Relaxed structures from a DFT study of Hf on Ge's site in GeO2 (P3121)

They can include metastable forms and reference structures, such as a clean host or a free molecule. Learned potentials proposed many of the starting structures, and made any amorphous part.

A periodic cell (Ge41HfO84, charge +1, net moment 1 μB), relaxed in HSE06:
126
Lattice="-2.533 4.3873 -11.3955 12.6649 -4.3873 0 -10.1319 -8.7745 0" pbc="T T T"
Ge 1.358 -6.42 -11.394
Ge -3.727 -6.328 -11.389
Ge -1.139 -2.031 -11.377
Ge 3.853 -2.003 -11.368
Hf -3.556 2.57 -11.326
O -9.332 -4.878 -10.883
O -4.336 -4.782 -10.882
O -6.858 -0.454 -10.887
O 0.771 -4.886 -10.837
O -1.745 -0.506 -10.804
O 3.298 -0.456 -10.838
O 8.365 -0.196 -10.661
O 1.266 -7.549 -10.07
O 1.284 1.294 -10.051
O -3.914 -7.354 -9.983
O -6.326 -3.057 -10.025
O -1.225 -3.109 -10.013
O 3.8 -3.099 -10.027
O -3.709 1.195 -10.015
Ge -10.342 -4.431 -9.536
Ge -5.314 -4.369 -9.495
Ge -0.203 -4.405 -9.476
Ge 4.839 -4.396 -9.505
Ge 2.303 0.009 -9.478
Ge -2.717 -0.11 -9.415
Ge 7.263 0.184 -9.364
O -6.348 -5.66 -8.961
O 3.812 -5.687 -8.962
O 1.294 -1.301 -8.951
O 6.351 -1.25 -8.974
O -1.267 3.032 -9.04
O -1.24 -5.686 -8.922
O -3.756 -1.386 -8.895
O -9.395 -3.947 -8.159
O 5.872 -3.904 -8.191
O -4.313 -3.978 -8.119
O 0.797 -3.935 -8.129
O -1.74 0.426 -8.081
O 3.298 0.485 -8.134
O -1.922 -8.208 -7.964
Ge 3.89 -6.799 -7.622
Ge -6.225 -6.749 -7.606
Ge 1.394 -2.394 -7.595
Ge 6.461 -2.367 -7.632
Ge -1.152 1.996 -7.622
Ge -1.179 -6.702 -7.511
Ge -3.694 -2.468 -7.529
O -4.59 -7.008 -7.068
O -7.136 -2.647 -7.093
O 3.03 -2.618 -7.054
O 8.104 -2.585 -7.097
O 0.492 1.805 -7.103
O 0.452 -7.015 -7.012
O -2.067 -2.69 -6.963
O 0.488 -10.501 -6.282
O 0.48 -1.758 -6.254
O 5.587 -1.78 -6.252
O 3.015 -6.184 -6.248
O -7.119 -6.123 -6.243
O -2.075 -6.027 -6.181
O -4.616 -1.822 -6.201
Ge -8.756 -6.382 -5.719
Ge -3.71 -6.377 -5.701
Ge 1.39 -6.402 -5.679
Ge 6.392 -6.41 -5.718
Ge -1.128 -2.012 -5.661
Ge 3.95 -1.987 -5.716
Ge 8.986 -1.959 -5.73
O -4.39 -4.862 -5.181
O 5.811 -4.867 -5.179
O 3.412 -0.41 -5.214
O 3.286 -9.253 -5.147
O -1.743 -9.213 -5.148
O 0.797 -4.853 -5.149
O -1.731 -0.466 -5.129
O -8.845 -7.516 -4.397
O -6.417 -3.109 -4.354
O 8.908 -3.061 -4.371
O -3.781 -7.465 -4.344
O 1.289 -7.482 -4.316
O -1.172 -3.051 -4.256
O 3.848 -3.063 -4.345
Ge -5.435 -4.451 -3.864
Ge 2.373 0.006 -3.883
Ge -2.751 -8.757 -3.801
Ge 2.302 -8.792 -3.788
Ge -0.161 -4.39 -3.775
Ge 4.855 -4.374 -3.807
Ge 9.923 -4.344 -3.818
O 1.442 -1.394 -3.439
O -6.408 -5.751 -3.276
O 8.866 -5.658 -3.323
O 6.362 -1.284 -3.264
O 1.276 -10.094 -3.248
O -1.213 -5.65 -3.217
O 3.812 -5.652 -3.249
O -6.853 -8.347 -2.453
O -4.448 -3.946 -2.495
O 5.897 -3.928 -2.479
O -1.77 -8.29 -2.439
O 3.305 -8.313 -2.444
O 0.842 -3.925 -2.422
O 10.853 -3.943 -2.388
Ge -3.963 -2.378 -2.026
Ge 1.594 -2.402 -2.035
Ge 1.339 -11.153 -1.867
Ge -6.25 -6.816 -1.897
Ge -1.153 -6.767 -1.881
Ge 3.9 -6.768 -1.916
Ge 6.476 -2.385 -1.92
O -2.22 -2.646 -1.457
O -4.606 -7.014 -1.371
O 5.543 -6.994 -1.37
O 3.189 -2.678 -1.423
O 8.113 -2.615 -1.374
O 2.97 -11.428 -1.343
O 0.471 -7.032 -1.324
O 0.677 -1.639 -0.765
O 8.035 -6.161 -0.559
O -2.082 -6.106 -0.559
O -4.507 -10.547 -0.525
O 0.455 -10.512 -0.512
O -7.141 -6.186 -0.543
O 3.02 -6.168 -0.539
Ge -3.71 -6.387 -0.012
Ge 3.984 -2.016 -0.013

A periodic cell (Ge41HfO84), relaxed in HSE06:
126
Lattice="-2.533 4.3873 -11.3955 12.6649 -4.3873 0 -10.1319 -8.7745 0" pbc="T T T"
Ge -3.721 -6.338 -11.383
Ge -1.151 -2.017 -11.369
Hf -3.62 2.492 -11.393
O -9.318 -4.88 -10.87
O -4.334 -4.791 -10.877
O -6.858 -0.463 -10.872
O 3.299 -0.464 -10.86
O 0.771 -4.896 -10.832
O -1.76 -0.499 -10.793
O 8.337 -0.23 -10.712
O 1.274 -7.553 -10.065
O 1.294 1.287 -10.055
O -3.899 -7.354 -9.972
O -6.327 -3.065 -10.019
O -1.226 -3.112 -10.017
O 3.807 -3.085 -10.044
O -3.714 1.223 -9.938
Ge -10.337 -4.438 -9.527
Ge -5.312 -4.375 -9.492
Ge -0.205 -4.406 -9.477
Ge 4.835 -4.378 -9.505
Ge 2.317 -0.003 -9.498
Ge -2.732 -0.081 -9.401
Ge 7.281 0.155 -9.402
O -6.346 -5.666 -8.956
O 3.804 -5.667 -8.954
O 1.297 -1.301 -8.956
O 6.334 -1.242 -8.957
O -1.235 3.03 -8.998
O -1.244 -5.682 -8.921
O -3.751 -1.388 -8.896
O -9.378 -3.934 -8.162
O 5.856 -3.897 -8.178
O -4.314 -3.981 -8.115
O 0.794 -3.93 -8.13
O -1.715 0.401 -8.067
O 3.305 0.476 -8.145
O -1.906 -8.225 -7.995
Ge -6.225 -6.76 -7.604
Ge 3.896 -6.785 -7.622
Ge 1.388 -2.386 -7.596
Ge 6.462 -2.363 -7.627
Ge -1.144 1.975 -7.602
Ge -1.184 -6.719 -7.524
Ge -3.692 -2.467 -7.535
O -4.593 -7.008 -7.053
O -7.13 -2.627 -7.091
O 3.022 -2.617 -7.053
O 8.095 -2.596 -7.078
O 0.497 1.782 -7.07
O 0.45 -7.013 -7.02
O -2.063 -2.695 -6.98
O 0.487 -10.517 -6.268
O 0.473 -1.746 -6.26
O 3.011 -6.182 -6.247
O -7.117 -6.135 -6.242
O -2.077 -6.049 -6.187
O -4.61 -1.822 -6.203
O 5.58 -1.777 -6.246
Ge -8.749 -6.386 -5.7
Ge -3.713 -6.37 -5.69
Ge 1.384 -6.4 -5.683
Ge 6.402 -6.412 -5.705
Ge -1.139 -2.011 -5.669
Ge 3.944 -1.991 -5.713
Ge 8.987 -1.979 -5.714
O -4.376 -4.854 -5.163
O 5.813 -4.869 -5.17
O 3.394 -0.421 -5.203
O 3.293 -9.254 -5.138
O -1.741 -9.222 -5.147
O 0.794 -4.857 -5.147
O -1.758 -0.479 -5.124
O -8.832 -7.507 -4.368
O -6.425 -3.129 -4.365
O 3.843 -3.074 -4.35
O 8.896 -3.074 -4.362
O -3.778 -7.47 -4.34
O 1.284 -7.488 -4.327
O -1.184 -3.077 -4.294
Ge 2.37 -0.002 -3.859
Ge -2.746 -8.761 -3.8
Ge 2.299 -8.789 -3.785
Ge -5.392 -4.414 -3.821
Ge -0.168 -4.385 -3.772
Ge 4.853 -4.378 -3.801
Ge 9.879 -4.391 -3.8
O 1.427 -1.385 -3.403
O -6.377 -5.732 -3.268
O 8.798 -5.662 -3.31
O 6.364 -1.283 -3.259
O 1.27 -10.084 -3.247
O -1.21 -5.661 -3.222
O 3.809 -5.654 -3.245
O -4.417 -3.929 -2.468
O 5.88 -3.921 -2.469
O -6.833 -8.34 -2.45
O -1.764 -8.292 -2.441
O 3.287 -8.304 -2.435
O 0.859 -3.935 -2.436
O 10.844 -3.931 -2.411
Ge -3.775 -2.395 -1.976
Ge 1.571 -2.404 -1.998
Ge 1.329 -11.162 -1.878
Ge -6.239 -6.802 -1.897
Ge -1.153 -6.766 -1.878
Ge 3.894 -6.764 -1.903
Ge 6.475 -2.385 -1.913
O -4.603 -7.019 -1.356
O 5.524 -7.015 -1.364
O 3.195 -2.67 -1.436
O -2.154 -2.602 -1.446
O 8.111 -2.611 -1.369
O 2.964 -11.425 -1.348
O 0.471 -7.029 -1.321
O 0.709 -1.688 -0.685
O 8.047 -6.148 -0.582
O -4.509 -10.544 -0.521
O 0.454 -10.508 -0.52
O -7.147 -6.19 -0.544
O 3.005 -6.151 -0.536
O -2.073 -6.135 -0.54
Ge 3.886 -10.819 0
Ge -3.705 -6.386 0
Ge 6.427 -6.389 -0.012
Ge 3.978 -2.02 -0.017

A periodic cell (Ge41HfO84, charge +1, net moment 1 μB), relaxed in DD-r2SCAN (33.9% exact exchange):
126
Lattice="-2.4979 4.3265 -11.2657 12.4895 -4.3265 0 -9.9916 -8.653 0" pbc="T T T"
Ge -6.126 -1.99 -11.258
Ge 3.856 -1.996 -11.246
O -4.281 -4.696 -10.762
O -6.776 -0.469 -10.771
O 0.786 -4.85 -10.669
O -9.15 -4.846 -10.742
O -1.73 -0.514 -10.699
O 3.258 -0.474 -10.727
Hf -3.029 2.744 -10.691
O 8.218 -0.152 -10.504
O 1.146 -7.592 -10.106
O 1.236 1.227 -9.981
O -3.914 -7.223 -9.877
O -1.204 -3.074 -9.912
O 3.725 -3.089 -9.92
O -6.235 -3.008 -9.867
O -3.655 1.167 -9.81
Ge -10.207 -4.392 -9.477
Ge -0.226 -4.371 -9.356
Ge 4.747 -4.375 -9.404
Ge -5.255 -4.337 -9.378
Ge 2.255 -0.035 -9.393
Ge -2.723 -0.194 -9.326
Ge 7.068 0.173 -9.261
O -1.389 2.939 -9.079
O 3.768 -5.689 -8.869
O -6.296 -5.614 -8.882
O 1.259 -1.333 -8.867
O 6.164 -1.237 -8.858
O -1.266 -5.638 -8.833
O -3.713 -1.478 -8.812
O -9.387 -3.914 -8.055
O 5.758 -3.892 -8.092
O -4.276 -4.002 -7.988
O 0.757 -3.921 -8.012
O -1.711 0.338 -8.016
O 3.212 0.456 -8.044
O -1.968 -8.122 -7.867
Ge 6.334 -2.364 -7.552
Ge -1.204 1.912 -7.582
Ge -6.167 -6.675 -7.524
Ge 3.819 -6.748 -7.51
Ge 1.366 -2.392 -7.506
Ge -1.214 -6.639 -7.427
Ge -3.647 -2.506 -7.422
O 0.445 1.887 -7.13
O -4.554 -6.888 -6.959
O 0.415 -6.931 -6.958
O 2.988 -2.59 -6.972
O 7.973 -2.542 -7.047
O -7.078 -2.711 -6.927
O -2.033 -2.692 -6.864
O 10.425 -1.689 -6.288
O 2.938 -6.077 -6.194
O -7.06 -6.021 -6.197
O 5.512 -1.778 -6.161
O 0.47 -1.722 -6.194
O -2.062 -5.947 -6.1
O -4.562 -1.799 -6.147
Ge -8.692 -6.233 -5.712
Ge 8.82 -1.924 -5.677
Ge 1.323 -6.271 -5.644
Ge 6.302 -6.33 -5.62
Ge -3.687 -6.244 -5.609
Ge -1.118 -1.968 -5.588
Ge 3.882 -1.94 -5.645
O 5.686 -4.791 -5.165
O 3.354 -0.364 -5.188
O -1.745 -9.066 -5.1
O 3.178 -9.067 -5.132
O -4.304 -4.73 -5.072
O 0.71 -4.743 -5.144
O -1.74 -0.43 -5.114
O -8.788 -7.383 -4.426
O -3.757 -7.331 -4.27
O 1.237 -7.301 -4.263
O 3.774 -3 -4.282
O 8.753 -3.023 -4.344
O -6.237 -2.984 -4.195
O -1.166 -2.958 -4.169
Ge 2.3 0.055 -3.89
Ge -2.737 -8.618 -3.756
Ge 2.232 -8.609 -3.759
Ge 4.78 -4.305 -3.776
Ge 9.785 -4.273 -3.773
Ge -5.218 -4.274 -3.685
Ge -0.179 -4.306 -3.732
O 1.424 -1.362 -3.46
O 1.197 -9.884 -3.239
O -1.205 -5.561 -3.164
O 3.774 -5.584 -3.215
O 8.847 -5.596 -3.18
O 6.26 -1.266 -3.229
O -6.22 -5.553 -3.132
O -6.792 -8.169 -2.479
O 5.843 -3.891 -2.478
O -1.742 -8.18 -2.417
O 3.257 -8.196 -2.433
O 0.891 -3.883 -2.443
O -4.143 -3.844 -2.384
O 10.737 -3.826 -2.408
Ge 1.609 -2.363 -2.075
Ge 1.318 -10.942 -1.883
Ge -6.119 -6.712 -1.862
Ge -1.114 -6.682 -1.856
Ge 3.896 -6.688 -1.898
Ge 6.426 -2.373 -1.917
Ge -3.619 -2.311 -1.826
O 3.204 -2.62 -1.476
O 2.961 -11.171 -1.426
O 5.518 -6.931 -1.362
O 8.058 -2.557 -1.396
O -4.505 -6.981 -1.327
O 0.506 -6.947 -1.336
O -1.938 -2.428 -1.107
O 0.779 -1.569 -0.8
O 0.484 -10.343 -0.494
O -7.001 -6.162 -0.48
O -2.009 -6.056 -0.516
O 3.026 -6.094 -0.528
O 7.997 -6.075 -0.471
O 5.604 -1.794 -0.508
Ge 3.84 -10.664 -0.04
Ge -1.157 -10.543 -0.003
Ge 1.409 -6.336 0
Ge 3.969 -2.027 -0.045

A periodic cell (Ge41HfO84), relaxed in DD-r2SCAN (33.9% exact exchange):
126
Lattice="-2.4979 4.3265 -11.2657 12.4895 -4.3265 0 -9.9916 -8.653 0" pbc="T T T"
Ge -3.657 -6.23 -11.252
Ge -1.125 -1.965 -11.239
O -9.186 -4.793 -10.752
O -4.28 -4.703 -10.758
O -6.772 -0.439 -10.757
O 0.756 -4.806 -10.716
O -1.751 -0.466 -10.68
O 3.258 -0.437 -10.747
O 8.209 -0.191 -10.609
O 1.254 -7.429 -9.945
O -6.251 -3.006 -9.899
O -1.214 -3.043 -9.894
O 3.749 -3.023 -9.924
O 1.269 1.283 -9.941
O -3.854 -7.228 -9.849
O -3.694 1.226 -9.803
Ge -10.203 -4.375 -9.421
Ge -5.254 -4.311 -9.384
Ge -0.215 -4.339 -9.37
Ge 4.755 -4.316 -9.397
Ge 2.276 -0.002 -9.396
Ge -2.718 -0.075 -9.296
Ge 7.167 0.158 -9.297
O -6.269 -5.599 -8.861
O 3.744 -5.602 -8.858
O 1.277 -1.299 -8.868
O 6.244 -1.236 -8.864
O -1.227 2.976 -8.906
O -1.235 -5.614 -8.828
O -3.709 -1.386 -8.805
O -9.254 -3.896 -8.061
O 5.771 -3.856 -8.079
O -4.261 -3.943 -8.017
O 0.776 -3.889 -8.03
O -1.701 0.383 -7.973
O 3.254 0.454 -8.049
O -1.876 -8.127 -7.904
Ge -6.129 -6.678 -7.519
Ge 3.854 -6.704 -7.534
Ge -3.63 -2.446 -7.45
Ge 1.382 -2.363 -7.513
Ge 6.388 -2.341 -7.542
Ge -1.12 1.937 -7.519
Ge -1.155 -6.638 -7.441
O -4.51 -6.912 -6.98
O -7.009 -2.591 -7.017
O 3.005 -2.579 -6.98
O 8.006 -2.561 -6.997
O 0.51 1.759 -7.001
O 0.468 -6.91 -6.948
O -2.01 -2.652 -6.912
O 0.504 -10.369 -6.19
O 2.994 -6.094 -6.167
O -6.999 -6.048 -6.165
O 0.491 -1.712 -6.187
O 5.526 -1.743 -6.173
O -2.027 -5.965 -6.113
O -4.523 -1.795 -6.126
Ge 3.904 -1.945 -5.65
Ge -8.62 -6.282 -5.638
Ge -3.652 -6.267 -5.627
Ge 1.378 -6.292 -5.617
Ge 6.326 -6.307 -5.641
Ge -1.109 -1.963 -5.609
Ge 8.876 -1.935 -5.644
O 3.338 -0.397 -5.15
O -1.718 -9.074 -5.092
O 3.241 -9.107 -5.086
O -4.322 -4.769 -5.114
O 0.781 -4.767 -5.092
O 5.729 -4.782 -5.12
O -1.739 -0.452 -5.073
O -8.722 -7.387 -4.314
O 1.259 -7.364 -4.27
O -3.733 -7.349 -4.284
O -6.342 -3.067 -4.309
O 3.788 -3.01 -4.295
O 8.769 -3.013 -4.3
O -1.175 -3.016 -4.246
Ge -2.72 -8.636 -3.756
Ge -5.331 -4.353 -3.78
Ge 4.777 -4.314 -3.758
Ge 9.733 -4.329 -3.753
Ge 2.319 0 -3.816
Ge 2.255 -8.664 -3.741
Ge -0.18 -4.318 -3.728
O 1.396 -1.379 -3.369
O 8.675 -5.601 -3.275
O 1.245 -9.956 -3.216
O -6.297 -5.669 -3.241
O -1.2 -5.595 -3.193
O 3.75 -5.585 -3.214
O 6.271 -1.28 -3.229
O -6.747 -8.24 -2.416
O -1.745 -8.19 -2.404
O 3.236 -8.2 -2.4
O -4.361 -3.895 -2.435
O 0.841 -3.892 -2.4
O 5.801 -3.883 -2.436
O 10.693 -3.892 -2.373
Ge -3.703 -2.384 -1.953
Ge 1.564 -2.383 -1.976
Ge 1.32 -11.016 -1.855
Ge -6.142 -6.721 -1.878
Ge -1.127 -6.682 -1.856
Ge 3.851 -6.678 -1.881
Ge 6.401 -2.365 -1.892
O -2.087 -2.587 -1.452
O 5.472 -6.913 -1.357
O 3.179 -2.632 -1.431
O 8.024 -2.574 -1.358
O 2.944 -11.262 -1.339
O -4.518 -6.924 -1.349
O 0.487 -6.925 -1.312
O 0.74 -1.658 -0.662
O 7.969 -6.07 -0.567
O -4.421 -10.395 -0.509
O 0.469 -10.35 -0.508
O -7.025 -6.099 -0.534
O 2.986 -6.056 -0.523
O -2.024 -6.046 -0.526
Ge 3.845 -10.65 -0.001
Ge -3.645 -6.283 -0.002
Ge 6.357 -6.285 -0.014
Ge 3.937 -1.976 -0.02
Hf -1.059 -1.851 0.001

A periodic cell (Ge41HfO84), relaxed in r2SCAN:
126
Lattice="-2.4937 4.3191 -11.3492 12.4683 -4.3191 0 -9.9746 -8.6383 0" pbc="T T T"
Ge -3.643 -6.211 -11.335
Ge -1.118 -1.951 -11.325
Hf -3.55 2.472 -11.347
O -4.268 -4.656 -10.856
O -6.759 -0.399 -10.86
O 3.255 -0.396 -10.851
O -9.161 -4.738 -10.847
O 0.76 -4.747 -10.821
O -1.753 -0.423 -10.788
O 8.195 -0.167 -10.712
O 1.219 -7.389 -9.993
O -6.277 -2.984 -9.95
O 3.708 -2.998 -9.972
O 1.227 1.297 -9.992
O -3.878 -7.199 -9.903
O -1.25 -3.017 -9.945
O -3.727 1.237 -9.865
Ge -10.195 -4.362 -9.488
Ge -5.255 -4.306 -9.452
Ge 4.738 -4.309 -9.465
Ge 2.261 -0.004 -9.468
Ge -0.225 -4.328 -9.441
Ge -2.729 -0.077 -9.37
Ge 7.15 0.155 -9.368
O 1.238 -1.319 -8.96
O 6.201 -1.253 -8.951
O -1.266 2.96 -8.995
O -6.3 -5.606 -8.946
O -1.264 -5.627 -8.922
O 3.701 -5.611 -8.946
O -3.742 -1.408 -8.903
O -4.253 -3.98 -8.052
O -9.242 -3.926 -8.088
O 0.773 -3.922 -8.063
O 5.763 -3.892 -8.111
O 3.247 0.412 -8.086
O -1.855 -8.16 -7.951
O -1.701 0.345 -8.016
Ge -6.118 -6.676 -7.573
Ge 3.853 -6.698 -7.586
Ge 1.385 -2.367 -7.568
Ge 6.382 -2.346 -7.595
Ge -1.12 1.928 -7.578
Ge -1.14 -6.639 -7.502
Ge -3.618 -2.451 -7.51
O -4.473 -6.929 -7.051
O -6.961 -2.607 -7.091
O 3.035 -2.598 -7.056
O 8.025 -2.584 -7.066
O 0.539 1.739 -7.083
O 0.51 -6.917 -7.025
O -1.968 -2.665 -6.998
O 0.536 -10.333 -6.209
O 3.028 -6.055 -6.184
O -6.959 -6.018 -6.186
O -4.477 -1.765 -6.153
O 0.526 -1.683 -6.21
O 5.551 -1.717 -6.192
O -1.989 -5.944 -6.143
Ge -8.608 -6.262 -5.683
Ge -3.639 -6.253 -5.67
Ge 1.383 -6.267 -5.657
Ge 6.326 -6.287 -5.684
Ge -1.103 -1.95 -5.655
Ge 3.901 -1.934 -5.69
Ge 8.864 -1.928 -5.679
O 3.235 -9.046 -5.151
O -4.305 -4.722 -5.177
O 0.779 -4.714 -5.153
O 5.727 -4.732 -5.183
O 3.327 -0.36 -5.205
O -1.712 -9.02 -5.149
O -1.735 -0.409 -5.138
O -8.755 -7.356 -4.326
O -3.761 -7.317 -4.289
O 1.222 -7.327 -4.275
O -6.357 -3.041 -4.318
O -1.217 -2.992 -4.259
O 3.747 -2.989 -4.302
O 8.718 -2.992 -4.299
Ge -2.724 -8.622 -3.78
Ge 2.241 -8.646 -3.77
Ge -5.326 -4.349 -3.81
Ge -0.194 -4.308 -3.756
Ge 4.763 -4.309 -3.786
Ge 9.711 -4.325 -3.778
Ge 2.297 0.004 -3.842
O 1.346 -1.387 -3.406
O 1.208 -9.959 -3.269
O -6.319 -5.681 -3.292
O 3.709 -5.596 -3.263
O 8.632 -5.615 -3.319
O 6.223 -1.298 -3.273
O -1.238 -5.603 -3.244
O -6.744 -8.262 -2.409
O -1.74 -8.218 -2.394
O 3.233 -8.228 -2.394
O -4.348 -3.937 -2.428
O 0.831 -3.918 -2.392
O 5.799 -3.922 -2.431
O 10.685 -3.927 -2.367
Ge -3.688 -2.397 -1.965
Ge 1.561 -2.382 -1.986
Ge 1.325 -11.003 -1.87
Ge -6.126 -6.716 -1.893
Ge -1.12 -6.677 -1.87
Ge 3.851 -6.676 -1.894
Ge 6.394 -2.372 -1.903
O -2.051 -2.611 -1.474
O 3.201 -2.646 -1.458
O 2.977 -11.257 -1.375
O -4.475 -6.937 -1.383
O 0.522 -6.932 -1.35
O 5.499 -6.924 -1.39
O 8.045 -2.591 -1.387
O 0.759 -1.639 -0.643
O -4.383 -10.359 -0.49
O 0.504 -10.303 -0.493
O -6.974 -6.058 -0.515
O -1.986 -6.011 -0.506
O 3.017 -6.023 -0.504
O 7.995 -6.045 -0.546
Ge 3.847 -10.615 -0.002
Ge -3.634 -6.265 -0.002
Ge 6.353 -6.267 -0.013
Ge 3.932 -1.962 -0.017

A periodic cell (Ge41HfO84, charge +1, net moment 1 μB), relaxed in HSEsol:
126
Lattice="-2.4967 4.3243 -11.2902 12.4833 -4.3243 0 -9.9866 -8.6487 0" pbc="T T T"
Ge 1.352 -6.307 -11.288
Ge -3.662 -6.216 -11.279
Ge -1.107 -1.985 -11.269
Ge 3.817 -1.961 -11.261
Hf -3.489 2.564 -11.223
O -9.192 -4.775 -10.796
O 0.757 -4.777 -10.753
O -4.279 -4.676 -10.794
O -6.771 -0.42 -10.805
O 3.25 -0.418 -10.756
O -1.728 -0.463 -10.726
O 8.24 -0.145 -10.574
O 1.231 -7.414 -9.958
O -3.883 -7.217 -9.869
O -6.26 -2.99 -9.91
O -1.226 -3.036 -9.895
O 3.724 -3.033 -9.912
O -3.698 1.195 -9.919
O 1.244 1.295 -9.943
Ge -10.205 -4.366 -9.45
Ge -5.253 -4.304 -9.402
Ge -0.214 -4.339 -9.385
Ge 4.755 -4.334 -9.414
Ge 2.257 0.007 -9.392
Ge -2.705 -0.109 -9.339
Ge 7.142 0.19 -9.271
O -1.279 2.972 -8.983
O -6.284 -5.597 -8.892
O -1.241 -5.627 -8.857
O 3.736 -5.629 -8.892
O 1.256 -1.307 -8.886
O 6.241 -1.246 -8.906
O -3.725 -1.396 -8.836
O -9.27 -3.924 -8.061
O 5.786 -3.878 -8.096
O -4.256 -3.955 -8.022
O 0.78 -3.911 -8.029
O -1.735 0.396 -7.997
O 3.246 0.446 -8.041
O -1.893 -8.121 -7.87
Ge 6.381 -2.345 -7.561
Ge -1.135 1.958 -7.559
Ge -6.128 -6.666 -7.533
Ge 3.846 -6.719 -7.547
Ge -3.629 -2.448 -7.457
Ge 1.387 -2.373 -7.522
Ge -1.146 -6.62 -7.44
O 0.509 1.773 -7.064
O -4.494 -6.92 -7.017
O 0.483 -6.921 -6.962
O -6.999 -2.624 -7.04
O 3.023 -2.59 -7.003
O 8.022 -2.555 -7.046
O -2.001 -2.659 -6.913
O 0.513 -10.337 -6.207
O 3.01 -6.087 -6.165
O -6.991 -6.027 -6.167
O 0.51 -1.718 -6.177
O 5.543 -1.742 -6.173
O -2.012 -5.931 -6.105
O -4.515 -1.781 -6.126
Ge -8.63 -6.275 -5.672
Ge 6.313 -6.303 -5.663
Ge 3.907 -1.942 -5.659
Ge 8.868 -1.915 -5.671
Ge -3.646 -6.271 -5.648
Ge 1.384 -6.292 -5.62
Ge -1.099 -1.965 -5.603
O -4.332 -4.759 -5.154
O 3.358 -0.371 -5.18
O 3.228 -9.087 -5.12
O -1.72 -9.046 -5.112
O 5.723 -4.764 -5.15
O 0.784 -4.747 -5.114
O -1.709 -0.425 -5.093
O -8.75 -7.388 -4.344
O -3.747 -7.332 -4.281
O 1.25 -7.349 -4.25
O -6.339 -3.04 -4.291
O 3.776 -2.995 -4.282
O 8.762 -2.992 -4.305
O -1.175 -2.982 -4.191
Ge -2.726 -8.628 -3.761
Ge -5.365 -4.386 -3.826
Ge 4.776 -4.31 -3.768
Ge 9.767 -4.282 -3.772
Ge 2.319 0.01 -3.848
Ge 2.254 -8.665 -3.75
Ge -0.169 -4.324 -3.733
O 1.399 -1.393 -3.423
O -6.332 -5.692 -3.264
O 8.719 -5.599 -3.303
O 1.235 -9.972 -3.234
O -1.213 -5.591 -3.201
O 3.739 -5.59 -3.232
O 6.25 -1.286 -3.248
O -4.377 -3.927 -2.453
O -6.767 -8.256 -2.412
O -1.749 -8.202 -2.392
O 3.257 -8.226 -2.403
O 0.83 -3.893 -2.376
O 5.818 -3.905 -2.438
O 10.696 -3.919 -2.339
Ge -3.879 -2.366 -1.996
Ge 1.593 -2.378 -2.017
Ge -6.148 -6.732 -1.879
Ge -1.123 -6.684 -1.857
Ge 3.861 -6.686 -1.895
Ge 6.399 -2.366 -1.9
Ge 1.329 -11.003 -1.844
O -2.143 -2.62 -1.451
O -4.506 -6.93 -1.373
O 5.505 -6.902 -1.375
O 3.189 -2.647 -1.428
O 8.036 -2.583 -1.375
O 2.961 -11.269 -1.346
O 0.502 -6.942 -1.326
O 0.718 -1.597 -0.738
O -4.402 -10.388 -0.498
O 0.481 -10.339 -0.487
O -7.002 -6.082 -0.521
O 3.016 -6.07 -0.512
O 7.964 -6.071 -0.53
O -2.018 -6.008 -0.529
Ge -3.647 -6.283 -0.009
Ge 3.944 -1.972 -0.011
